Relaxed structures: Fm-3m Au(110) on R-3m KPrTe2(10-14)

11 cells of Au(110) on 3 of KPrTe2(10-14), with [3-3-2] along [20-2-1]; the film is strained by +1.8% and +0.8% in the plane and −1.6% along its normal. The learned potential PET-MAD placed the film on the substrate, for up to three pairs of terminations. DFT then relaxed up to 6 Å on each side of the interface, with the rest of the substrate held and the rest of the film rigid, and the same atoms of each slab alone.

The interface (Au88K21Pr21Te42), relaxed in r2SCAN+rVV10:
172
Lattice="0 9.7197 0 -13.8784 0 0 0 0 46.08" pbc="T T F"
Te -11.56 8.751 6.66
Te -6.934 8.751 6.66
Te -2.307 8.751 6.66
K -13.873 6.1 6.821
K -9.247 6.1 6.821
K -4.62 6.1 6.821
Te -11.564 3.392 6.978
Te -6.938 3.392 6.978
Te -2.312 3.392 6.978
Pr -13.875 1.121 7.058
Pr -9.249 1.121 7.058
Pr -4.623 1.121 7.058
Te -9.253 1.257 10.184
Te -4.627 1.257 10.184
Te -0.001 1.257 10.184
Pr -11.565 3.522 10.211
Pr -6.939 3.522 10.211
Pr -2.313 3.522 10.211
K -11.565 8.35 10.199
K -6.939 8.35 10.199
K -2.313 8.35 10.199
Te -9.257 5.741 10.343
Te -4.63 5.741 10.343
Te -0.004 5.741 10.343
Te -11.565 3.548 13.465
Te -6.939 3.548 13.465
Te -2.313 3.548 13.465
K -9.252 0.912 13.6
K -4.626 0.912 13.6
K 0 0.912 13.6
Pr -9.252 5.772 13.6
Pr -4.626 5.772 13.6
Pr 0 5.772 13.6
Te -11.565 7.997 13.735
Te -6.939 7.997 13.735
Te -2.313 7.997 13.735
Te -9.252 5.75 16.812
Te -4.626 5.75 16.812
Te 0 5.75 16.812
K -11.565 3.114 16.947
K -6.939 3.114 16.947
K -2.313 3.114 16.947
Pr -11.565 7.974 16.947
Pr -6.939 7.974 16.947
Pr -2.313 7.974 16.947
Te -9.252 0.479 17.082
Te -4.626 0.479 17.082
Te 0 0.479 17.082
Te -11.565 7.951 20.159
Te -6.939 7.951 20.159
Te -2.313 7.951 20.159
Pr -9.252 0.456 20.294
Pr -4.626 0.456 20.294
Pr 0 0.456 20.294
K -9.252 5.316 20.294
K -4.626 5.316 20.294
K 0 5.316 20.294
Te -11.565 2.681 20.429
Te -6.939 2.681 20.429
Te -2.313 2.681 20.429
Te -9.26 0.473 23.51
Te -4.621 0.477 23.519
Te -0.007 0.478 23.529
Pr -6.946 2.671 23.65
Pr -2.324 2.691 23.648
K -6.929 7.581 23.588
K -2.31 7.573 23.582
Pr -11.579 2.687 23.651
Te -13.876 4.928 23.738
Te -9.248 4.918 23.737
Te -4.637 4.917 23.726
K -11.553 7.58 23.655
Te -6.949 2.712 26.916
Te -11.576 2.783 26.873
Te -2.306 2.762 26.92
Pr -9.18 5.015 26.907
Pr -4.593 4.983 26.904
Pr -13.863 5.071 26.925
K -9.232 0.139 27.029
Te -6.857 7.247 26.983
Te -2.271 7.251 26.967
K 0.001 0.13 27.11
K -4.618 0.169 27.082
Te -11.453 7.272 27.194
Au -3.636 2.97 29.424
Au -7.408 1.271 29.469
Au -12.471 2.109 29.453
Au -10.092 6.455 29.535
Au -1.214 7.315 29.467
Au -6.288 8.208 29.476
Au -11.338 9.094 29.503
Au -2.422 0.281 29.617
Au -8.71 3.814 29.62
Au -5.014 5.633 29.704
Au -13.77 4.658 29.754
Au -4.956 0.726 30.726
Au -8.763 8.741 30.734
Au -9.987 1.565 30.753
Au -3.743 7.838 30.845
Au -13.784 9.587 30.752
Au -1.137 2.458 30.862
Au -6.131 3.393 30.87
Au -11.207 4.255 30.91
Au -2.463 5.145 30.878
Au -7.589 6.052 30.864
Au -12.62 6.93 30.901
Au -7.469 1.186 32.29
Au -12.504 2.056 32.289
Au -3.672 2.916 32.285
Au -10.027 6.537 32.332
Au -1.202 7.394 32.289
Au -6.244 8.273 32.285
Au -11.265 9.147 32.316
Au -2.433 0.298 32.387
Au -8.708 3.796 32.392
Au -4.986 5.637 32.432
Au -13.786 4.712 32.46
Au -4.974 0.742 33.707
Au -10.006 1.609 33.713
Au -1.167 2.5 33.742
Au -6.187 3.384 33.738
Au -11.233 4.279 33.742
Au -2.445 5.166 33.733
Au -7.51 6.066 33.735
Au -12.529 6.954 33.749
Au -3.691 7.833 33.738
Au -8.726 8.724 33.708
Au -13.771 9.588 33.714
Au -2.427 0.309 35.167
Au -7.474 1.192 35.167
Au -12.521 2.076 35.167
Au -3.689 2.96 35.167
Au -8.736 3.843 35.167
Au -13.782 4.727 35.167
Au -4.95 5.611 35.167
Au -9.997 6.494 35.167
Au -1.165 7.378 35.167
Au -6.212 8.261 35.167
Au -11.259 9.145 35.167
Au -4.951 0.75 36.542
Au -9.998 1.634 36.542
Au -1.166 2.518 36.542
Au -6.213 3.401 36.542
Au -11.26 4.285 36.542
Au -2.428 5.168 36.542
Au -7.475 6.052 36.542
Au -12.521 6.936 36.542
Au -3.69 7.819 36.542
Au -8.736 8.703 36.542
Au -13.783 9.586 36.542
Au -2.427 0.307 38.131
Au -7.474 1.19 38.131
Au -12.521 2.074 38.131
Au -3.689 2.958 38.131
Au -8.736 3.841 38.131
Au -13.782 4.725 38.131
Au -4.95 5.608 38.131
Au -9.997 6.492 38.131
Au -1.165 7.376 38.131
Au -6.212 8.259 38.131
Au -11.259 9.143 38.131
Au -4.95 0.75 39.332
Au -9.996 1.633 39.332
Au -1.165 2.517 39.332
Au -6.212 3.401 39.332
Au -11.258 4.284 39.332
Au -2.426 5.168 39.332
Au -7.473 6.051 39.332
Au -12.52 6.935 39.332
Au -3.688 7.819 39.332
Au -8.735 8.702 39.332
Au -13.782 9.586 39.332

The strained slab of Fm-3m Au(110) alone (Au88), relaxed in r2SCAN+rVV10:
88
Lattice="0 9.7197 0 -13.8784 0 0 0 0 23.04" pbc="T T F"
Au -2.44 0.304 6.674
Au -7.485 1.188 6.673
Au -12.531 2.075 6.674
Au -3.702 2.954 6.675
Au -8.746 3.841 6.674
Au -13.794 4.726 6.675
Au -4.965 5.607 6.675
Au -10.008 6.492 6.674
Au -1.177 7.375 6.675
Au -6.224 8.257 6.674
Au -11.27 9.144 6.673
Au -4.962 0.745 7.866
Au -10.008 1.631 7.864
Au -1.177 2.515 7.862
Au -6.224 3.397 7.864
Au -11.27 4.283 7.863
Au -2.44 5.164 7.862
Au -7.486 6.049 7.868
Au -12.531 6.934 7.863
Au -3.7 7.814 7.865
Au -8.747 8.7 7.864
Au -13.794 9.585 7.863
Au -2.437 0.303 9.448
Au -7.484 1.187 9.448
Au -12.531 2.07 9.448
Au -3.699 2.954 9.448
Au -8.747 3.836 9.448
Au -13.793 4.72 9.448
Au -4.96 5.604 9.449
Au -10.008 6.488 9.448
Au -1.175 7.371 9.448
Au -6.223 8.255 9.449
Au -11.27 9.138 9.448
Au -4.96 0.744 10.805
Au -10.007 1.627 10.805
Au -1.175 2.51 10.804
Au -6.222 3.394 10.805
Au -11.269 4.278 10.805
Au -2.436 5.162 10.805
Au -7.484 6.045 10.806
Au -12.53 6.928 10.805
Au -3.698 7.812 10.805
Au -8.745 8.697 10.805
Au -13.791 9.58 10.805
Au -2.436 0.3 12.258
Au -7.483 1.184 12.258
Au -12.529 2.067 12.258
Au -3.698 2.951 12.258
Au -8.744 3.835 12.258
Au -13.791 4.718 12.258
Au -4.959 5.602 12.258
Au -10.006 6.486 12.258
Au -1.174 7.369 12.258
Au -6.221 8.253 12.258
Au -11.268 9.136 12.258
Au -4.96 0.742 13.633
Au -10.007 1.625 13.633
Au -1.175 2.509 13.633
Au -6.222 3.393 13.633
Au -11.269 4.276 13.633
Au -2.437 5.16 13.633
Au -7.484 6.043 13.633
Au -12.53 6.927 13.633
Au -3.699 7.811 13.633
Au -8.745 8.694 13.633
Au -13.792 9.578 13.633
Au -2.436 0.298 15.222
Au -7.483 1.182 15.222
Au -12.529 2.065 15.222
Au -3.698 2.949 15.222
Au -8.744 3.833 15.222
Au -13.791 4.716 15.222
Au -4.959 5.6 15.222
Au -10.006 6.483 15.222
Au -1.174 7.367 15.222
Au -6.221 8.251 15.222
Au -11.268 9.134 15.222
Au -4.959 0.741 16.423
Au -10.005 1.625 16.423
Au -1.174 2.508 16.423
Au -6.22 3.392 16.423
Au -11.267 4.276 16.423
Au -2.435 5.159 16.423
Au -7.482 6.043 16.423
Au -12.529 6.926 16.423
Au -3.697 7.81 16.423
Au -8.744 8.694 16.423
Au -13.79 9.577 16.423
